Relaxed structures from a DFT study of interstitial O in SiC (P63mc); 4H polytype

They can include metastable forms, forms that only their symmetry keeps from distorting, and reference structures, such as a clean host or a free molecule. Many lattices were held, and may come from another functional. Learned potentials proposed many of the starting structures, and made any amorphous part.

A supercell with the defect (48 C, 1 O and 48 Si atoms), relaxed in r2SCAN:
97
Lattice="9.2337 5.3311 0 -9.2337 5.3311 0 0 5.3311 10.0772" pbc="T T T"
Si 1.48 2.611 0.107
Si 3.078 5.34 0.113
Si -4.557 7.942 0.109
C -1.537 2.66 1.889
C -6.155 5.34 1.881
C -3.066 5.331 1.885
C 0.005 5.325 1.888
C 6.152 5.325 1.888
C -1.54 7.992 1.889
C 1.538 7.999 1.885
C 4.619 7.999 1.886
C -0.011 10.662 1.885
C 1.503 2.651 1.961
C 3.079 5.377 1.986
C -4.579 7.982 1.963
Si -4.605 4.446 2.497
Si -1.534 4.436 2.519
Si -6.155 7.121 2.519
Si -0.002 7.104 2.507
Si 3.079 7.134 2.546
Si 6.159 7.103 2.507
Si -1.542 9.767 2.519
Si 1.529 9.777 2.496
Si -0.018 1.763 2.556
Si 1.537 4.451 2.55
Si 4.621 4.451 2.551
Si -3.056 7.094 2.556
C -1.537 4.438 4.416
C 1.534 4.451 4.437
C -3.067 7.102 4.44
C -0.012 7.1 4.394
C 3.079 7.126 4.422
C 6.171 7.1 4.394
C -6.154 7.156 4.377
C -4.609 9.782 4.437
C -1.538 9.769 4.416
C 1.533 9.781 4.379
C 4.626 9.781 4.379
C -0.008 12.433 4.438
Si 3.079 10.72 4.92
Si -3.077 5.327 5.042
Si -0.005 5.333 5.045
Si 3.079 5.342 5.045
Si -7.698 8.004 5.043
Si -4.612 8.004 5.043
Si -1.536 7.996 5.047
Si 1.515 7.993 4.984
Si 4.643 7.993 4.983
Si 7.693 7.996 5.046
Si -3.071 10.664 5.045
Si 0.001 10.658 5.042
C 3.078 10.749 6.736
C -0.005 5.337 6.931
C -4.615 8.002 6.931
C -1.532 7.998 6.933
C 1.521 7.985 6.862
C 4.634 7.984 6.859
C -6.156 10.668 6.934
C -3.073 10.668 6.932
C 0.007 10.657 6.931
C 6.147 10.657 6.931
C -1.547 13.33 6.933
C 1.537 13.333 6.93
Si 3.078 8.933 7.141
Si 1.558 11.547 7.537
Si 4.595 11.547 7.538
Si -1.547 6.22 7.56
Si 1.539 6.228 7.553
Si -6.157 8.889 7.559
Si -3.076 8.888 7.559
Si 0.013 8.885 7.558
Si 6.14 8.884 7.558
Si -4.619 11.559 7.553
Si -1.533 11.551 7.56
Si -0.004 14.219 7.558
O 3.088 9.435 8.654
C -1.549 6.211 9.453
C 1.526 6.213 9.453
C -6.156 8.886 9.453
C -3.074 8.876 9.454
C 0.015 8.872 9.456
C 6.138 8.872 9.455
C -4.605 11.544 9.453
C -1.53 11.542 9.452
C 1.558 11.539 9.458
C 4.596 11.54 9.459
C -0.005 14.207 9.453
C 3.077 8.816 9.925
Si -1.537 7.987 10.075
Si -6.156 10.662 10.068
Si -3.065 10.651 10.071
Si 0.017 10.655 10.073
Si 6.14 10.655 10.072
Si 9.222 10.651 10.071
Si -1.542 13.318 10.074
Si 1.542 13.319 10.072
Si 4.615 13.319 10.073

A supercell with the defect (48 C, 1 O and 48 Si atoms), relaxed in HSE06:
97
Lattice="9.2337 5.3311 0 -9.2337 5.3311 0 0 5.3311 10.0772" pbc="T T T"
Si 1.481 2.614 0.107
Si 3.078 5.344 0.121
Si -4.558 7.944 0.109
C -1.537 2.661 1.889
C -6.155 5.34 1.881
C -3.066 5.332 1.885
C 0.004 5.325 1.888
C 6.152 5.325 1.888
C -1.54 7.992 1.889
C 1.538 7.999 1.885
C 4.619 8 1.886
C -0.011 10.663 1.884
C 1.503 2.652 1.962
C 3.078 5.378 1.99
C -4.579 7.983 1.963
Si -4.605 4.447 2.496
Si -1.534 4.436 2.52
Si -6.155 7.122 2.518
Si -0.002 7.104 2.506
Si 3.079 7.136 2.547
Si 6.16 7.103 2.506
Si -1.541 9.767 2.519
Si 1.529 9.778 2.496
Si -0.018 1.764 2.556
Si 1.537 4.451 2.551
Si 4.621 4.451 2.552
Si -3.056 7.095 2.556
C -1.538 4.438 4.417
C 1.534 4.45 4.437
C -3.067 7.102 4.44
C -0.013 7.1 4.393
C 3.079 7.127 4.423
C 6.172 7.099 4.393
C -6.154 7.156 4.377
C -4.609 9.782 4.438
C -1.537 9.768 4.417
C 1.533 9.781 4.379
C 4.626 9.78 4.379
C -0.008 12.432 4.439
Si 3.079 10.719 4.919
Si -3.077 5.327 5.042
Si -0.006 5.332 5.045
Si 3.079 5.341 5.045
Si -7.698 8.003 5.043
Si -4.612 8.004 5.043
Si -1.536 7.995 5.047
Si 1.514 7.993 4.982
Si 4.644 7.992 4.982
Si 7.693 7.996 5.046
Si -3.071 10.663 5.045
Si 0.001 10.658 5.042
C 3.078 10.748 6.735
C -0.006 5.336 6.932
C -4.615 8.001 6.932
C -1.532 7.998 6.934
C 1.52 7.984 6.86
C 4.636 7.983 6.858
C -6.156 10.667 6.935
C -3.073 10.667 6.932
C 0.008 10.657 6.931
C 6.147 10.657 6.932
C -1.546 13.329 6.933
C 1.537 13.332 6.931
Si 3.078 8.932 7.137
Si 1.56 11.545 7.538
Si 4.594 11.544 7.539
Si -1.547 6.219 7.56
Si 1.539 6.227 7.552
Si -6.157 8.888 7.559
Si -3.076 8.887 7.559
Si 0.013 8.884 7.558
Si 6.141 8.883 7.557
Si -4.618 11.559 7.552
Si -1.533 11.551 7.56
Si -0.004 14.218 7.558
O 3.086 9.428 8.652
C -1.549 6.211 9.453
C 1.526 6.215 9.453
C -6.156 8.887 9.453
C -3.075 8.876 9.454
C 0.015 8.873 9.455
C 6.139 8.872 9.455
C -4.605 11.546 9.453
C -1.529 11.542 9.453
C 1.559 11.538 9.459
C 4.595 11.539 9.459
C -0.005 14.207 9.454
C 3.077 8.824 9.915
Si -1.536 7.987 10.074
Si -6.156 10.663 10.067
Si -3.066 10.652 10.07
Si 0.016 10.655 10.072
Si 6.14 10.654 10.072
Si 9.222 10.652 10.07
Si -1.542 13.318 10.073
Si 1.542 13.319 10.072
Si 4.615 13.32 10.072

A supercell with the defect (48 C, 1 O and 48 Si atoms), relaxed in PBEsol:
97
Lattice="9.2337 5.3311 0 -9.2337 5.3311 0 0 5.3311 10.0772" pbc="T T T"
Si 1.478 2.611 0.104
Si 3.078 5.348 0.123
Si -4.555 7.941 0.107
C -1.537 2.661 1.889
C -6.155 5.341 1.881
C -3.066 5.332 1.884
C 0.005 5.325 1.888
C 6.152 5.325 1.888
C -1.541 7.992 1.888
C 1.538 7.999 1.885
C 4.619 8 1.886
C -0.011 10.663 1.884
C 1.503 2.653 1.961
C 3.079 5.378 1.993
C -4.578 7.983 1.964
Si -4.605 4.447 2.496
Si -1.534 4.436 2.52
Si -6.155 7.124 2.515
Si -0.002 7.104 2.506
Si 3.079 7.139 2.549
Si 6.16 7.103 2.506
Si -1.542 9.767 2.52
Si 1.529 9.778 2.495
Si -0.019 1.763 2.557
Si 1.537 4.45 2.55
Si 4.622 4.45 2.552
Si -3.055 7.094 2.558
C -1.538 4.438 4.416
C 1.534 4.45 4.437
C -3.067 7.101 4.442
C -0.014 7.099 4.393
C 3.079 7.127 4.426
C 6.173 7.098 4.393
C -6.154 7.16 4.374
C -4.608 9.782 4.438
C -1.537 9.768 4.417
C 1.533 9.78 4.379
C 4.626 9.78 4.379
C -0.008 12.432 4.439
Si 3.079 10.721 4.914
Si -3.077 5.326 5.044
Si -0.006 5.332 5.045
Si 3.079 5.341 5.045
Si -7.698 8.004 5.044
Si -4.612 8.004 5.044
Si -1.536 7.995 5.048
Si 1.513 7.993 4.983
Si 4.645 7.992 4.982
Si 7.693 7.996 5.047
Si -3.07 10.663 5.046
Si 0.001 10.658 5.043
C 3.077 10.752 6.734
C -0.006 5.336 6.932
C -4.615 8 6.933
C -1.532 7.997 6.934
C 1.517 7.982 6.863
C 4.638 7.98 6.86
C -6.156 10.666 6.935
C -3.073 10.667 6.932
C 0.008 10.657 6.932
C 6.146 10.656 6.933
C -1.547 13.329 6.933
C 1.537 13.331 6.932
Si 3.078 8.93 7.125
Si 1.56 11.544 7.54
Si 4.593 11.544 7.541
Si -1.548 6.219 7.56
Si 1.538 6.225 7.553
Si -6.157 8.888 7.559
Si -3.076 8.887 7.559
Si 0.011 8.885 7.559
Si 6.141 8.884 7.558
Si -4.618 11.557 7.552
Si -1.533 11.551 7.56
Si -0.004 14.218 7.558
O 3.091 9.444 8.651
C -1.549 6.21 9.453
C 1.525 6.212 9.451
C -6.156 8.886 9.453
C -3.074 8.876 9.454
C 0.014 8.873 9.455
C 6.139 8.873 9.454
C -4.604 11.543 9.452
C -1.529 11.542 9.453
C 1.559 11.54 9.459
C 4.595 11.541 9.46
C -0.005 14.206 9.454
C 3.077 8.82 9.914
Si -1.536 7.987 10.074
Si -6.156 10.663 10.067
Si -3.065 10.651 10.07
Si 0.017 10.655 10.072
Si 6.14 10.655 10.072
Si 9.221 10.651 10.07
Si -1.543 13.318 10.073
Si 1.542 13.319 10.072
Si 4.615 13.32 10.072

A supercell with the defect (48 C, 1 O and 48 Si atoms), relaxed in RPBE:
97
Lattice="9.2337 5.3311 0 -9.2337 5.3311 0 0 5.3311 10.0772" pbc="T T T"
Si 1.476 2.61 0.107
Si 3.078 5.347 0.123
Si -4.553 7.941 0.11
C -1.537 2.661 1.889
C -6.155 5.341 1.881
C -3.065 5.332 1.884
C 0.005 5.325 1.888
C 6.152 5.325 1.887
C -1.54 7.992 1.888
C 1.538 8 1.885
C 4.619 8 1.886
C -0.011 10.663 1.884
C 1.501 2.652 1.964
C 3.079 5.378 1.994
C -4.577 7.983 1.966
Si -4.605 4.447 2.496
Si -1.534 4.436 2.52
Si -6.155 7.123 2.516
Si -0.002 7.104 2.505
Si 3.079 7.139 2.548
Si 6.16 7.103 2.506
Si -1.542 9.767 2.52
Si 1.529 9.778 2.495
Si -0.02 1.762 2.558
Si 1.537 4.451 2.551
Si 4.622 4.451 2.553
Si -3.054 7.094 2.559
C -1.538 4.437 4.416
C 1.533 4.451 4.438
C -3.067 7.101 4.442
C -0.014 7.099 4.392
C 3.079 7.127 4.425
C 6.174 7.098 4.392
C -6.154 7.16 4.375
C -4.608 9.782 4.439
C -1.537 9.768 4.416
C 1.532 9.781 4.378
C 4.627 9.78 4.379
C -0.008 12.432 4.44
Si 3.079 10.72 4.913
Si -3.077 5.326 5.044
Si -0.006 5.332 5.045
Si 3.079 5.342 5.045
Si -7.698 8.004 5.044
Si -4.611 8.004 5.044
Si -1.535 7.995 5.048
Si 1.512 7.993 4.981
Si 4.645 7.992 4.981
Si 7.693 7.996 5.047
Si -3.07 10.663 5.046
Si 0.001 10.657 5.043
C 3.077 10.753 6.732
C -0.007 5.336 6.932
C -4.615 8.001 6.933
C -1.532 7.997 6.934
C 1.516 7.981 6.861
C 4.639 7.979 6.858
C -6.156 10.667 6.935
C -3.072 10.667 6.932
C 0.008 10.657 6.932
C 6.146 10.656 6.933
C -1.547 13.329 6.933
C 1.537 13.332 6.932
Si 3.078 8.929 7.122
Si 1.56 11.545 7.54
Si 4.594 11.545 7.541
Si -1.548 6.219 7.561
Si 1.538 6.226 7.552
Si -6.157 8.888 7.559
Si -3.076 8.887 7.559
Si 0.012 8.884 7.559
Si 6.141 8.883 7.558
Si -4.618 11.557 7.552
Si -1.532 11.551 7.56
Si -0.004 14.218 7.558
O 3.091 9.439 8.649
C -1.55 6.211 9.453
C 1.525 6.213 9.451
C -6.156 8.887 9.453
C -3.074 8.876 9.454
C 0.015 8.873 9.454
C 6.139 8.873 9.454
C -4.604 11.544 9.451
C -1.529 11.542 9.452
C 1.559 11.54 9.459
C 4.596 11.542 9.459
C -0.005 14.207 9.453
C 3.077 8.817 9.924
Si -1.536 7.987 10.074
Si -6.156 10.664 10.066
Si -3.065 10.652 10.07
Si 0.017 10.655 10.072
Si 6.139 10.655 10.072
Si 9.221 10.651 10.07
Si -1.542 13.318 10.073
Si 1.542 13.32 10.071
Si 4.615 13.321 10.072
